Relaxed structures from a DFT study of SiHF adsorbed on Si-terminated MnP-type RhSi(011) (axes b < a < c)

They can include metastable forms and reference structures, such as a clean host or a free molecule. Learned potentials proposed many of the starting structures, and made any amorphous part.

A slab (FHRh48Si49), relaxed in rev-vdW-DF2 with the first 48 atoms held:
99
Lattice="13.2151 0 0 -5.5688 11.9845 0 0 0 22.5" pbc="T T F"
Si 12.645 1.027 6
Si 5.431 1.414 6
Si 7.949 4.023 6
Si 0.735 4.41 6
Si 3.253 7.019 6
Si 9.255 7.406 6
Si -1.443 10.016 6
Si 4.559 10.403 6
Rh 10.353 0.718 6.726
Rh 1.421 2.201 6.726
Rh 5.657 3.714 6.726
Rh 9.94 5.197 6.726
Rh 0.961 6.71 6.726
Rh 5.244 8.194 6.726
Rh -3.735 9.707 6.726
Rh 0.548 11.19 6.726
Rh 3.475 0.243 6.992
Rh 7.711 1.756 6.992
Rh -1.221 3.239 6.992
Rh 3.015 4.752 6.992
Rh 7.298 6.235 6.992
Rh -1.681 7.748 6.992
Rh 2.602 9.231 6.992
Rh 6.838 10.744 6.992
Si 3.701 2.543 7.718
Si 9.702 2.93 7.718
Si -0.995 5.539 7.718
Si 5.006 5.926 7.718
Si 7.524 8.535 7.718
Si 0.31 8.922 7.718
Si 2.828 11.531 7.718
Si -4.386 11.918 7.718
Si 0.161 2.173 8.795
Si 6.162 2.559 8.795
Si 8.68 5.169 8.795
Si 1.466 5.556 8.795
Si 3.984 8.165 8.795
Si -3.23 8.552 8.795
Si -0.712 11.161 8.795
Si 5.289 11.548 8.795
Rh 6.848 0.35 9.521
Rh 11.084 1.863 9.521
Rh 2.152 3.346 9.521
Rh 6.388 4.859 9.521
Rh -2.544 6.343 9.521
Rh 1.692 7.856 9.521
Rh 5.975 9.339 9.521
Rh -3.004 10.852 9.521
Rh -0.473 4.386 9.734
Rh 3.748 5.925 9.728
Rh 8.044 7.388 9.742
Rh -0.948 8.915 9.739
Rh 3.346 10.38 9.727
Rh 7.571 11.909 9.736
Rh 4.236 1.429 9.782
Rh 8.441 2.9 9.768
Si 4.425 3.737 10.441
Si 9.145 0.69 10.468
Si 1.931 1.076 10.501
Si 10.458 4.079 10.484
Si -0.266 6.698 10.481
Si 5.755 7.083 10.493
Si 8.249 9.701 10.485
Si 1.062 10.063 10.473
Si 5.603 0.431 11.632
Si 7.028 3.82 11.618
Si 11.706 0.804 11.661
Si 0.927 3.446 11.665
Si 9.441 6.462 11.666
Si 2.321 6.77 11.664
Si 4.745 9.467 11.663
Si -2.391 9.787 11.666
Rh 3.039 4.547 12.242
Rh 3.313 0.159 12.303
Rh -1.372 3.169 12.283
Rh 7.14 6.158 12.292
Rh -1.676 7.571 12.269
Rh 2.45 9.143 12.257
Rh 6.829 10.582 12.271
Rh 7.633 1.602 12.436
Rh 0.715 1.166 12.521
Rh 9.239 4.16 12.499
Rh 0.33 5.624 12.496
Rh 4.543 7.161 12.509
Rh 8.83 8.633 12.501
Rh -0.154 10.141 12.493
Rh 4.114 11.654 12.512
Rh 5.023 2.593 12.579
Si 5.235 4.955 13.033
Si -1.979 5.346 13.043
Si 0.554 7.926 13.04
Si 6.533 8.345 13.048
Si 9.961 1.958 13.051
Si 2.704 2.33 13.087
Si -4.154 10.931 13.059
Si 1.838 11.281 13.054
Si 6.545 2.327 14.364
H 7.055 3.494 15.159
F 6.142 1.258 15.514

A slab (FHRh48Si49), relaxed in rev-vdW-DF2 with the first 48 atoms held:
99
Lattice="13.2151 0 0 -5.5688 11.9845 0 0 0 22.5" pbc="T T F"
Si 12.645 1.027 6
Si 5.431 1.414 6
Si 7.949 4.023 6
Si 0.735 4.41 6
Si 3.253 7.019 6
Si 9.255 7.406 6
Si -1.443 10.016 6
Si 4.559 10.403 6
Rh 10.353 0.718 6.726
Rh 1.421 2.201 6.726
Rh 5.657 3.714 6.726
Rh 9.94 5.197 6.726
Rh 0.961 6.71 6.726
Rh 5.244 8.194 6.726
Rh -3.735 9.707 6.726
Rh 0.548 11.19 6.726
Rh 3.475 0.243 6.992
Rh 7.711 1.756 6.992
Rh -1.221 3.239 6.992
Rh 3.015 4.752 6.992
Rh 7.298 6.235 6.992
Rh -1.681 7.748 6.992
Rh 2.602 9.231 6.992
Rh 6.838 10.744 6.992
Si 3.701 2.543 7.718
Si 9.702 2.93 7.718
Si -0.995 5.539 7.718
Si 5.006 5.926 7.718
Si 7.524 8.535 7.718
Si 0.31 8.922 7.718
Si 2.828 11.531 7.718
Si -4.386 11.918 7.718
Si 0.161 2.173 8.795
Si 6.162 2.559 8.795
Si 8.68 5.169 8.795
Si 1.466 5.556 8.795
Si 3.984 8.165 8.795
Si -3.23 8.552 8.795
Si -0.712 11.161 8.795
Si 5.289 11.548 8.795
Rh 6.848 0.35 9.521
Rh 11.084 1.863 9.521
Rh 2.152 3.346 9.521
Rh 6.388 4.859 9.521
Rh -2.544 6.343 9.521
Rh 1.692 7.856 9.521
Rh 5.975 9.339 9.521
Rh -3.004 10.852 9.521
Rh 4.224 1.391 9.734
Rh 8.443 2.927 9.726
Rh -0.475 4.391 9.738
Rh 3.749 5.923 9.741
Rh 8.042 7.384 9.727
Rh -0.946 8.914 9.737
Rh 3.358 10.409 9.774
Rh 7.569 11.891 9.769
Si 9.125 0.735 10.443
Si 1.94 1.084 10.481
Si 4.43 3.703 10.478
Si 10.45 4.085 10.491
Si -0.268 6.704 10.485
Si 5.76 7.067 10.474
Si 8.272 9.68 10.469
Si 1.061 10.059 10.512
Si 11.709 0.818 11.63
Si 4.72 9.422 11.624
Si 5.625 0.451 11.667
Si 0.92 3.468 11.665
Si 7.018 3.774 11.661
Si 9.442 6.47 11.664
Si 2.303 6.801 11.666
Si -2.379 9.795 11.663
Rh 7.739 1.553 12.237
Rh 3.324 0.174 12.282
Rh -1.381 3.163 12.284
Rh 3.02 4.579 12.264
Rh 7.147 6.146 12.257
Rh -1.687 7.588 12.272
Rh 2.442 9.149 12.334
Rh 6.759 10.581 12.398
Rh 0.716 1.162 12.487
Rh 5.026 2.63 12.494
Rh 9.239 4.163 12.509
Rh 0.312 5.639 12.502
Rh 4.542 7.147 12.493
Rh 8.812 8.656 12.511
Rh -0.155 10.159 12.531
Rh 4.149 11.588 12.611
Si 9.938 1.957 13.047
Si 2.715 2.351 13.036
Si 5.249 4.931 13.037
Si -1.985 5.348 13.045
Si -4.134 10.949 13.047
Si 0.542 7.935 13.07
Si 6.538 8.282 13.056
Si 1.835 11.327 13.094
Si 5.528 10.889 14.376
H 5.114 9.734 15.246
F 6.11 11.959 15.444

A slab (FHRh48Si49), relaxed in rev-vdW-DF2 with the first 48 atoms held:
99
Lattice="13.2151 0 0 -5.5688 11.9845 0 0 0 22.5" pbc="T T F"
Si 12.645 1.027 6
Si 5.431 1.414 6
Si 7.949 4.023 6
Si 0.735 4.41 6
Si 3.253 7.019 6
Si 9.255 7.406 6
Si -1.443 10.016 6
Si 4.559 10.403 6
Rh 10.353 0.718 6.726
Rh 1.421 2.201 6.726
Rh 5.657 3.714 6.726
Rh 9.94 5.197 6.726
Rh 0.961 6.71 6.726
Rh 5.244 8.194 6.726
Rh -3.735 9.707 6.726
Rh 0.548 11.19 6.726
Rh 3.475 0.243 6.992
Rh 7.711 1.756 6.992
Rh -1.221 3.239 6.992
Rh 3.015 4.752 6.992
Rh 7.298 6.235 6.992
Rh -1.681 7.748 6.992
Rh 2.602 9.231 6.992
Rh 6.838 10.744 6.992
Si 3.701 2.543 7.718
Si 9.702 2.93 7.718
Si -0.995 5.539 7.718
Si 5.006 5.926 7.718
Si 7.524 8.535 7.718
Si 0.31 8.922 7.718
Si 2.828 11.531 7.718
Si -4.386 11.918 7.718
Si 0.161 2.173 8.795
Si 6.162 2.559 8.795
Si 8.68 5.169 8.795
Si 1.466 5.556 8.795
Si 3.984 8.165 8.795
Si -3.23 8.552 8.795
Si -0.712 11.161 8.795
Si 5.289 11.548 8.795
Rh 6.848 0.35 9.521
Rh 11.084 1.863 9.521
Rh 2.152 3.346 9.521
Rh 6.388 4.859 9.521
Rh -2.544 6.343 9.521
Rh 1.692 7.856 9.521
Rh 5.975 9.339 9.521
Rh -3.004 10.852 9.521
Rh 4.229 1.405 9.742
Rh 8.441 2.917 9.724
Rh -0.484 4.394 9.739
Rh 3.738 5.91 9.724
Rh 8.047 7.389 9.721
Rh -0.949 8.911 9.74
Rh 3.352 10.383 9.737
Rh 7.569 11.905 9.731
Si 9.134 0.707 10.472
Si 1.926 1.088 10.487
Si 4.414 3.724 10.497
Si 10.409 4.085 10.549
Si -0.264 6.696 10.489
Si 5.732 7.085 10.459
Si 8.248 9.7 10.473
Si 1.062 10.066 10.485
Si 6.97 3.782 11.602
Si 9.491 6.458 11.626
Si 5.618 0.442 11.656
Si 11.714 0.796 11.659
Si 0.923 3.466 11.671
Si 2.339 6.769 11.674
Si 4.752 9.424 11.672
Si -2.368 9.785 11.668
Rh 7.721 1.581 12.23
Rh 7.223 6.137 12.188
Rh 3.315 0.168 12.265
Rh -1.409 3.187 12.28
Rh 3.027 4.558 12.302
Rh -1.674 7.571 12.286
Rh 2.462 9.146 12.265
Rh 6.836 10.557 12.262
Rh 0.714 1.17 12.509
Rh 5.028 2.615 12.454
Rh 0.322 5.635 12.511
Rh 4.579 7.088 12.495
Rh 8.843 8.626 12.475
Rh -0.139 10.15 12.511
Rh 4.148 11.622 12.493
Rh 9.186 4.195 12.751
Si 9.946 1.939 13.039
Si 0.566 7.936 13.041
Si 6.537 8.31 13.041
Si -4.152 10.933 13.032
Si 1.854 11.334 13.049
Si 2.72 2.342 13.062
Si -1.962 5.349 13.11
Si 5.247 4.875 13.333
Si 7.367 5.129 14.318
H 8.375 3.894 14.457
F 7.706 6.052 15.602

A slab (FHRh48Si49), relaxed in rev-vdW-DF2 with the first 48 atoms held:
99
Lattice="13.2151 0 0 -5.5688 11.9845 0 0 0 22.5" pbc="T T F"
Si 12.645 1.027 6
Si 5.431 1.414 6
Si 7.949 4.023 6
Si 0.735 4.41 6
Si 3.253 7.019 6
Si 9.255 7.406 6
Si -1.443 10.016 6
Si 4.559 10.403 6
Rh 10.353 0.718 6.726
Rh 1.421 2.201 6.726
Rh 5.657 3.714 6.726
Rh 9.94 5.197 6.726
Rh 0.961 6.71 6.726
Rh 5.244 8.194 6.726
Rh -3.735 9.707 6.726
Rh 0.548 11.19 6.726
Rh 3.475 0.243 6.992
Rh 7.711 1.756 6.992
Rh -1.221 3.239 6.992
Rh 3.015 4.752 6.992
Rh 7.298 6.235 6.992
Rh -1.681 7.748 6.992
Rh 2.602 9.231 6.992
Rh 6.838 10.744 6.992
Si 3.701 2.543 7.718
Si 9.702 2.93 7.718
Si -0.995 5.539 7.718
Si 5.006 5.926 7.718
Si 7.524 8.535 7.718
Si 0.31 8.922 7.718
Si 2.828 11.531 7.718
Si -4.386 11.918 7.718
Si 0.161 2.173 8.795
Si 6.162 2.559 8.795
Si 8.68 5.169 8.795
Si 1.466 5.556 8.795
Si 3.984 8.165 8.795
Si -3.23 8.552 8.795
Si -0.712 11.161 8.795
Si 5.289 11.548 8.795
Rh 6.848 0.35 9.521
Rh 11.084 1.863 9.521
Rh 2.152 3.346 9.521
Rh 6.388 4.859 9.521
Rh -2.544 6.343 9.521
Rh 1.692 7.856 9.521
Rh 5.975 9.339 9.521
Rh -3.004 10.852 9.521
Rh 4.223 1.393 9.734
Rh 8.439 2.917 9.731
Rh -0.47 4.397 9.738
Rh 3.742 5.92 9.73
Rh 8.043 7.388 9.734
Rh -0.957 8.909 9.719
Rh 3.348 10.381 9.733
Rh 7.568 11.909 9.736
Si 9.118 0.71 10.473
Si 1.932 1.079 10.483
Si 4.427 3.707 10.474
Si 10.444 4.081 10.485
Si -0.272 6.717 10.482
Si 5.745 7.075 10.482
Si 8.248 9.697 10.484
Si 1.046 10.069 10.461
Si 4.771 9.462 11.638
Si 5.612 0.44 11.666
Si 11.707 0.794 11.668
Si 0.913 3.442 11.66
Si 7.003 3.783 11.662
Si 9.426 6.449 11.667
Si 2.248 6.791 11.674
Si -2.378 9.771 11.658
Rh 3.006 4.576 12.246
Rh -1.703 7.551 12.244
Rh 2.503 9.118 12.239
Rh 3.323 0.158 12.263
Rh 7.695 1.564 12.258
Rh -1.393 3.16 12.263
Rh 7.122 6.158 12.26
Rh 6.84 10.574 12.277
Rh 0.722 1.161 12.504
Rh 5.009 2.634 12.488
Rh 9.223 4.158 12.502
Rh 0.3 5.611 12.457
Rh 4.531 7.167 12.505
Rh 8.832 8.631 12.499
Rh -0.141 10.09 12.467
Rh 4.131 11.623 12.483
Si 9.926 1.941 13.036
Si 2.714 2.343 13.042
Si 5.226 4.945 13.032
Si 6.537 8.334 13.05
Si -4.143 10.931 13.042
Si -1.999 5.337 13.065
Si 1.818 11.311 13.055
Si 0.436 7.866 13.337
Si 2.258 8.588 14.545
F 3.285 7.566 15.283
H 2.03 9.679 15.542
